Relaxed crystal structures

CrAgIn8 (R-3m), relaxed in r2SCAN:
{"group": "R-3m", "cell": {"a": 8.029, "c": 14.943}, "sites": [["Cr", "3a", 0, 0, 0], ["Ag", "3b", 0, 0, 0.5], ["In", "6c", 0, 0, 0.1905], ["In", "18h", 0.1383, 0.8617, 0.6237]]}

CrAgIn8 (Pm-3m), relaxed in r2SCAN:
{"group": "Pm-3m", "cell": {"a": 6.41}, "sites": [["Cr", "1a", 0, 0, 0], ["Ag", "1b", 0.5, 0.5, 0.5], ["In", "8g", 0.2479, 0.2479, 0.2479]]}

CrAgIn8 (P4/nmm), relaxed in r2SCAN:
{"group": "P4/nmm", "origin": 2, "cell": {"a": 3.139, "c": 192.247}, "sites": [["Cr", "2c", 0.25, 0.25, 0.0039], ["Cr", "2c", 0.75, 0.75, 0.0115], ["Cr", "2c", 0.25, 0.25, 0.0193], ["Cr", "2c", 0.75, 0.75, 0.0267], ["In", "2c", 0.25, 0.25, 0.0366], ["In", "2c", 0.75, 0.75, 0.0502], ["In", "2c", 0.25, 0.25, 0.0643], ["In", "2c", 0.75, 0.75, 0.0779], ["In", "2c", 0.25, 0.25, 0.0918], ["In", "2c", 0.75, 0.75, 0.1055], ["In", "2c", 0.25, 0.25, 0.1192], ["In", "2c", 0.75, 0.75, 0.1331], ["In", "2c", 0.25, 0.25, 0.1468], ["In", "2c", 0.75, 0.75, 0.1606], ["In", "2c", 0.25, 0.25, 0.1744], ["In", "2c", 0.75, 0.75, 0.1881], ["In", "2c", 0.25, 0.25, 0.2019], ["In", "2c", 0.75, 0.75, 0.2156], ["In", "2c", 0.25, 0.25, 0.2294], ["In", "2c", 0.75, 0.75, 0.2431], ["In", "2c", 0.25, 0.25, 0.2569], ["In", "2c", 0.75, 0.75, 0.2707], ["In", "2c", 0.25, 0.25, 0.2844], ["In", "2c", 0.75, 0.75, 0.2983], ["In", "2c", 0.25, 0.25, 0.312], ["In", "2c", 0.75, 0.75, 0.3258], ["In", "2c", 0.25, 0.25, 0.3395], ["In", "2c", 0.75, 0.75, 0.3534], ["In", "2c", 0.25, 0.25, 0.3669], ["Ag", "2c", 0.75, 0.75, 0.3776], ["In", "2c", 0.25, 0.25, 0.3884], ["In", "2c", 0.75, 0.75, 0.4019], ["Ag", "2c", 0.25, 0.25, 0.4127], ["In", "2c", 0.75, 0.75, 0.4234], ["In", "2c", 0.25, 0.25, 0.4369], ["Ag", "2c", 0.75, 0.75, 0.4476], ["In", "2c", 0.25, 0.25, 0.4584], ["In", "2c", 0.75, 0.75, 0.4718], ["Ag", "2c", 0.25, 0.25, 0.4825], ["In", "2c", 0.75, 0.75, 0.4933]]}

CrAgIn8 (P4mm), relaxed in r2SCAN:
{"group": "P4mm", "cell": {"a": 4.495, "c": 96.008}, "sites": [["Cr", "2c", 0.5, 0, 0], ["Cr", "1a", 0, 0, 0.0147], ["Cr", "1b", 0.5, 0.5, 0.0145], ["Cr", "2c", 0.5, 0, 0.0306], ["Cr", "1a", 0, 0, 0.0453], ["Cr", "1b", 0.5, 0.5, 0.0449], ["In", "2c", 0.5, 0, 0.0643], ["In", "2c", 0.5, 0, 0.1003], ["In", "2c", 0.5, 0, 0.1366], ["In", "2c", 0.5, 0, 0.1731], ["In", "2c", 0.5, 0, 0.2098], ["In", "2c", 0.5, 0, 0.2463], ["In", "2c", 0.5, 0, 0.2828], ["In", "2c", 0.5, 0, 0.3193], ["In", "2c", 0.5, 0, 0.3563], ["Ag", "1a", 0, 0, 0.0821], ["Ag", "1b", 0.5, 0.5, 0.1183], ["Ag", "1a", 0, 0, 0.1548], ["Ag", "1b", 0.5, 0.5, 0.1915], ["Ag", "1a", 0, 0, 0.2281], ["Ag", "1b", 0.5, 0.5, 0.2646], ["Ag", "1a", 0, 0, 0.301], ["Ag", "1b", 0.5, 0.5, 0.3377], ["In", "1a", 0, 0, 0.381], ["In", "1b", 0.5, 0.5, 0.3852], ["In", "2c", 0.5, 0, 0.4107], ["In", "1a", 0, 0, 0.4367], ["In", "1b", 0.5, 0.5, 0.4389], ["In", "2c", 0.5, 0, 0.4651], ["In", "1a", 0, 0, 0.4914], ["In", "1b", 0.5, 0.5, 0.4929], ["In", "2c", 0.5, 0, 0.5193], ["In", "1a", 0, 0, 0.5459], ["In", "1b", 0.5, 0.5, 0.5469], ["In", "2c", 0.5, 0, 0.5736], ["In", "1a", 0, 0, 0.6005], ["In", "1b", 0.5, 0.5, 0.6009], ["In", "2c", 0.5, 0, 0.6278], ["In", "1a", 0, 0, 0.6548], ["In", "1b", 0.5, 0.5, 0.6549], ["In", "2c", 0.5, 0, 0.6821], ["In", "1a", 0, 0, 0.7092], ["In", "1b", 0.5, 0.5, 0.7092], ["In", "2c", 0.5, 0, 0.7363], ["In", "1a", 0, 0, 0.7634], ["In", "1b", 0.5, 0.5, 0.7634], ["In", "2c", 0.5, 0, 0.7906], ["In", "1a", 0, 0, 0.8176], ["In", "1b", 0.5, 0.5, 0.8178], ["In", "2c", 0.5, 0, 0.8448], ["In", "1a", 0, 0, 0.8718], ["In", "1b", 0.5, 0.5, 0.8721], ["In", "2c", 0.5, 0, 0.8991], ["In", "1a", 0, 0, 0.9257], ["In", "1b", 0.5, 0.5, 0.9261], ["In", "2c", 0.5, 0, 0.9538], ["In", "1a", 0, 0, 0.9804], ["In", "1b", 0.5, 0.5, 0.9804]]}

CrAgIn8 (P4/nmm), relaxed in r2SCAN:
{"group": "P4/nmm", "origin": 2, "cell": {"a": 3.128, "c": 194.804}, "sites": [["Cr", "2c", 0.25, 0.25, 0.0038], ["Cr", "2c", 0.75, 0.75, 0.0114], ["Cr", "2c", 0.25, 0.25, 0.0191], ["Cr", "2c", 0.75, 0.75, 0.0264], ["In", "2c", 0.25, 0.25, 0.0362], ["In", "2c", 0.75, 0.75, 0.0497], ["In", "2c", 0.25, 0.25, 0.0636], ["In", "2c", 0.75, 0.75, 0.0771], ["In", "2c", 0.25, 0.25, 0.0909], ["In", "2c", 0.75, 0.75, 0.1045], ["In", "2c", 0.25, 0.25, 0.1181], ["In", "2c", 0.75, 0.75, 0.1318], ["In", "2c", 0.25, 0.25, 0.1455], ["In", "2c", 0.75, 0.75, 0.1591], ["In", "2c", 0.25, 0.25, 0.1728], ["In", "2c", 0.75, 0.75, 0.1864], ["In", "2c", 0.25, 0.25, 0.2001], ["In", "2c", 0.75, 0.75, 0.2137], ["In", "2c", 0.25, 0.25, 0.2274], ["In", "2c", 0.75, 0.75, 0.241], ["In", "2c", 0.25, 0.25, 0.2547], ["In", "2c", 0.75, 0.75, 0.2683], ["In", "2c", 0.25, 0.25, 0.282], ["In", "2c", 0.75, 0.75, 0.2956], ["In", "2c", 0.25, 0.25, 0.3093], ["In", "2c", 0.75, 0.75, 0.323], ["In", "2c", 0.25, 0.25, 0.3366], ["In", "2c", 0.75, 0.75, 0.3502], ["In", "2c", 0.25, 0.25, 0.3639], ["In", "2c", 0.75, 0.75, 0.3776], ["In", "2c", 0.25, 0.25, 0.3912], ["In", "2c", 0.75, 0.75, 0.4049], ["In", "2c", 0.25, 0.25, 0.4185], ["In", "2c", 0.75, 0.75, 0.4324], ["In", "2c", 0.25, 0.25, 0.4457], ["Ag", "2c", 0.75, 0.75, 0.4561], ["Ag", "2c", 0.25, 0.25, 0.4655], ["Ag", "2c", 0.75, 0.75, 0.4748], ["In", "2c", 0.25, 0.25, 0.485], ["Ag", "2c", 0.75, 0.75, 0.4952]]}

CrAgIn8 (Cmcm), relaxed in r2SCAN:
{"group": "Cmcm", "cell": {"a": 3.111, "b": 193.672, "c": 3.196}, "sites": [["Cr", "4c", 0, 0.2388, 0.25], ["Cr", "4c", 0, 0.254, 0.25], ["Ag", "4c", 0, 0.1692, 0.25], ["Ag", "4c", 0, 0.2041, 0.25], ["In", "4c", 0, 0.0072, 0.25], ["In", "4c", 0, 0.0622, 0.25], ["In", "4c", 0, 0.1171, 0.25], ["In", "4c", 0, 0.2709, 0.25], ["In", "4c", 0, 0.2858, 0.25], ["In", "4c", 0, 0.3059, 0.25], ["In", "4c", 0, 0.3208, 0.25], ["In", "4c", 0, 0.3412, 0.25], ["In", "4c", 0, 0.3961, 0.25], ["In", "4c", 0, 0.4797, 0.25], ["In", "4c", 0, 0.5348, 0.25], ["In", "4c", 0, 0.5896, 0.25], ["In", "4c", 0, 0.6448, 0.25], ["In", "4c", 0, 0.8682, 0.25], ["In", "4c", 0, 0.9234, 0.25], ["In", "4c", 0, 0.9522, 0.25]]}
